Relaxed structures: I4/mmm Bi2O2Te(112) on Pnma GeS(100)

2 cells of Bi2O2Te(112) on 5 of GeS(100), with [1-10] along [011]; the film is strained by +1.2% and +0.4% in the plane and −0.3% along its normal. The learned potential PET-MAD placed the film on the substrate, for up to three pairs of terminations. DFT then relaxed up to 6 Å on each side of the interface, with the rest of the substrate held and the rest of the film rigid, and the same atoms of each slab alone.

The interface (36 Bi, 50 Ge, 36 O, 50 S and 18 Te atoms), relaxed in r2SCAN+rVV10:
190
Lattice="3.6021 4.4093 0 -10.8062 8.8186 0 0 0 61.44" pbc="T T F"
Ge -0.901 2.646 6.806
Ge -8.105 7.055 6.806
Ge -4.503 7.055 6.806
Ge -0.901 7.055 6.806
Ge -8.105 11.464 6.806
S -2.699 4.247 7.117
S 0.903 4.247 7.117
S -9.903 8.656 7.117
S -6.301 8.656 7.117
S -2.699 8.656 7.117
S -0.897 2.056 9.148
S -4.499 6.465 9.148
S -0.897 6.465 9.148
S -8.101 10.875 9.148
S -4.499 10.875 9.148
Ge -2.698 4.867 9.449
Ge 0.904 4.867 9.449
Ge -9.902 9.276 9.449
Ge -6.3 9.276 9.449
Ge -2.698 9.276 9.449
Ge -4.503 3.83 12.171
Ge -0.9 3.83 12.171
Ge 2.702 3.83 12.171
Ge -8.105 8.239 12.171
Ge -4.503 8.239 12.171
S -2.702 2.235 12.466
S 0.901 2.235 12.466
S -6.304 6.644 12.466
S -2.702 6.644 12.466
S -6.304 11.054 12.466
S -4.503 4.44 14.536
S -0.9 4.44 14.536
S 2.702 4.44 14.536
S -8.105 8.849 14.536
S -4.503 8.849 14.536
Ge 0.9 1.626 14.831
Ge -6.304 6.035 14.831
Ge -2.702 6.035 14.831
Ge 0.9 6.035 14.831
Ge -6.304 10.444 14.831
Ge -0.9 2.784 17.43
Ge -8.105 7.193 17.43
Ge -4.503 7.193 17.43
Ge -0.901 7.193 17.43
Ge -8.105 11.602 17.43
S -2.702 4.379 17.725
S 0.901 4.379 17.725
S -9.906 8.788 17.725
S -6.304 8.788 17.725
S -2.702 8.788 17.725
S -0.9 2.174 19.795
S -4.503 6.584 19.795
S -0.9 6.584 19.795
S -8.105 10.993 19.795
S -4.503 10.993 19.795
Ge -2.702 4.988 20.091
Ge 0.9 4.988 20.091
Ge -9.906 9.398 20.091
Ge -6.304 9.398 20.091
Ge -2.702 9.398 20.091
Ge -4.503 3.83 22.689
Ge -0.9 3.83 22.689
Ge 2.702 3.83 22.689
Ge -8.105 8.239 22.689
Ge -4.503 8.239 22.689
S -2.702 2.235 22.985
S 0.901 2.235 22.985
S -6.304 6.644 22.985
S -2.702 6.644 22.985
S -6.304 11.054 22.985
S -4.503 4.44 25.055
S -0.9 4.44 25.055
S 2.702 4.44 25.055
S -8.105 8.849 25.055
S -4.503 8.849 25.055
Ge 0.9 1.626 25.35
Ge -6.304 6.035 25.35
Ge -2.702 6.035 25.35
Ge 0.9 6.035 25.35
Ge -6.304 10.444 25.35
Ge -8.101 7.184 27.994
Ge -0.899 2.683 28.115
Ge -4.511 7.136 28.055
Ge -0.918 7.091 28.133
Ge -8.095 11.536 28.058
S -9.92 8.727 28.165
S -6.272 8.777 28.349
S -2.72 4.268 28.352
S 0.893 4.321 28.391
S -2.706 8.71 28.373
S -4.506 6.465 30.414
S -8.111 6.652 30.378
S -0.886 2.113 30.48
S -0.931 6.508 30.53
S -8.082 10.921 30.459
Ge 0.902 5.008 30.677
Ge -9.87 9.227 30.685
Ge -6.245 9.394 30.691
Ge -2.767 9.429 30.682
Ge -2.743 4.784 30.759
Bi 1.481 3.608 33.414
Bi -3.904 7.996 33.448
Te -9.809 9.152 33.736
Te -4.389 4.728 33.785
O -0.649 3.648 33.924
O 1.057 5.71 33.928
O -6.037 8.021 33.947
O -4.345 10.093 33.934
Bi -1.051 5.723 34.636
Bi -6.46 10.104 34.635
Bi -1.207 2.159 35.465
Bi -6.611 6.541 35.476
Te 1.982 3.22 36.385
O -1.635 4.373 36.378
O 0.141 6.539 36.379
Te -3.429 7.628 36.396
O -7.045 8.774 36.378
O -5.276 10.944 36.373
Bi -3.822 4.305 37.104
Bi -9.233 8.714 37.13
Bi -0.334 5.106 38.181
Bi -5.737 9.509 38.17
Te -0.714 1.748 38.941
O -2.52 5.064 38.935
Te -6.117 6.157 38.941
O -0.721 7.265 38.935
O -7.923 9.473 38.935
O -6.124 11.674 38.935
Bi -2.908 7.249 39.695
Bi -8.311 11.658 39.695
Bi -3.033 3.617 40.724
Bi -8.436 8.026 40.724
Te 0.199 4.676 41.506
O -3.41 5.785 41.5
O -1.606 7.993 41.499
Te -5.204 9.086 41.506
O -8.813 10.194 41.5
O -7.009 12.402 41.499
Bi -0.193 1.359 42.26
Bi -5.596 5.768 42.26
Bi -2.119 6.545 43.289
Bi -7.522 10.955 43.289
O 1.109 2.103 44.064
Te -2.489 3.196 44.071
O 2.907 4.304 44.065
O -4.295 6.512 44.064
Te -7.892 7.605 44.071
O -2.496 8.713 44.065
Bi 0.721 4.288 44.825
Bi -4.682 8.697 44.825
Bi -4.808 5.065 45.854
Bi -10.211 9.474 45.854
O 0.219 2.824 46.63
O 2.022 5.032 46.629
Te -1.575 6.125 46.636
O -5.184 7.233 46.63
O -3.381 9.441 46.629
Te -6.979 10.534 46.636
Bi -1.967 2.807 47.389
Bi -7.371 7.217 47.389
Bi 1.509 3.585 48.419
Bi -3.894 7.994 48.419
O -0.666 3.551 49.194
Te -4.264 4.644 49.201
O 1.132 5.752 49.195
O -6.069 7.96 49.194
Te -9.667 9.054 49.201
O -4.271 10.162 49.195
Bi -1.054 5.736 49.954
Bi -6.457 10.146 49.954
Bi -1.183 2.141 51.034
Bi -6.586 6.55 51.034
O -1.516 4.285 51.746
O 0.252 6.456 51.747
O -6.919 8.695 51.746
O -5.151 10.865 51.747
Te 2.051 3.175 51.75
Te -3.352 7.585 51.75
Bi -3.817 4.297 52.684
Bi -9.22 8.706 52.684
Bi -0.343 5.13 53.492
Bi -5.746 9.54 53.492
O -2.445 5.128 54.197
O -0.755 7.192 54.195
O -7.848 9.538 54.197
O -6.158 11.602 54.195
Te -0.574 1.641 54.355
Te -5.977 6.051 54.355
Bi -2.915 7.237 54.618
Bi -8.318 11.646 54.618

The strained slab of I4/mmm Bi2O2Te(112) alone (36 Bi, 36 O and 18 Te atoms), relaxed in r2SCAN+rVV10:
90
Lattice="3.6021 4.4093 0 -10.8062 8.8186 0 0 0 34.56" pbc="T T F"
Bi 1.527 3.6 6.698
Bi -3.878 8.011 6.699
Te -4.397 4.761 6.979
Te -9.799 9.169 6.979
O -0.619 3.637 7.157
O 1.065 5.699 7.154
O -6.024 8.045 7.156
O -4.337 10.11 7.153
Bi -1.044 5.706 7.856
Bi -6.446 10.115 7.855
Bi -1.175 2.131 8.668
Bi -6.578 6.541 8.669
Te 1.968 3.238 9.579
O -1.635 4.382 9.595
O 0.128 6.542 9.597
Te -3.435 7.647 9.58
O -7.039 8.792 9.595
O -5.276 10.951 9.597
Bi -3.813 4.296 10.281
Bi -9.216 8.706 10.281
Bi -0.35 5.122 11.404
Bi -5.753 9.532 11.404
O -2.524 5.075 12.147
O -0.726 7.276 12.148
O -7.927 9.484 12.147
O -6.129 11.686 12.148
Te -0.719 1.759 12.154
Te -6.122 6.168 12.154
Bi -2.912 7.26 12.908
Bi -8.315 11.669 12.908
Bi -3.037 3.628 13.937
Bi -8.44 8.037 13.937
Te 0.195 4.688 14.719
O -3.414 5.796 14.713
O -1.61 8.004 14.712
Te -5.208 9.097 14.719
O -8.817 10.205 14.713
O -7.013 12.413 14.712
Bi -0.197 1.37 15.472
Bi -5.6 5.78 15.472
Bi -2.123 6.557 16.502
Bi -7.527 10.966 16.502
O 1.104 2.114 17.277
Te -2.493 3.207 17.284
O 2.903 4.315 17.278
O -4.299 6.523 17.277
Te -7.896 7.617 17.284
O -2.5 8.725 17.278
Bi 0.717 4.299 18.037
Bi -4.686 8.709 18.037
Bi -4.812 5.076 19.067
Bi -10.215 9.486 19.067
O 0.214 2.835 19.842
O 2.018 5.043 19.842
Te -1.58 6.136 19.849
O -5.189 7.244 19.842
O -3.385 9.452 19.842
Te -6.983 10.546 19.849
Bi -1.972 2.819 20.602
Bi -7.375 7.228 20.602
Bi 1.505 3.596 21.632
Bi -3.898 8.005 21.632
O -0.67 3.562 22.407
Te -4.268 4.656 22.413
O 1.128 5.764 22.407
O -6.074 7.972 22.407
Te -9.671 9.065 22.413
O -4.275 10.173 22.407
Bi -1.058 5.748 23.167
Bi -6.461 10.157 23.167
Bi -1.187 2.152 24.247
Bi -6.59 6.561 24.247
Te 2.047 3.187 24.963
O -1.52 4.297 24.959
O 0.248 6.467 24.959
Te -3.357 7.596 24.963
O -6.923 8.706 24.959
O -5.155 10.877 24.959
Bi -3.821 4.308 25.897
Bi -9.224 8.717 25.897
Bi -0.347 5.142 26.704
Bi -5.75 9.551 26.704
O -2.45 5.14 27.409
O -0.76 7.204 27.407
O -7.853 9.549 27.409
O -6.163 11.613 27.407
Te -0.578 1.653 27.568
Te -5.981 6.062 27.568
Bi -2.919 7.248 27.831
Bi -8.322 11.658 27.831
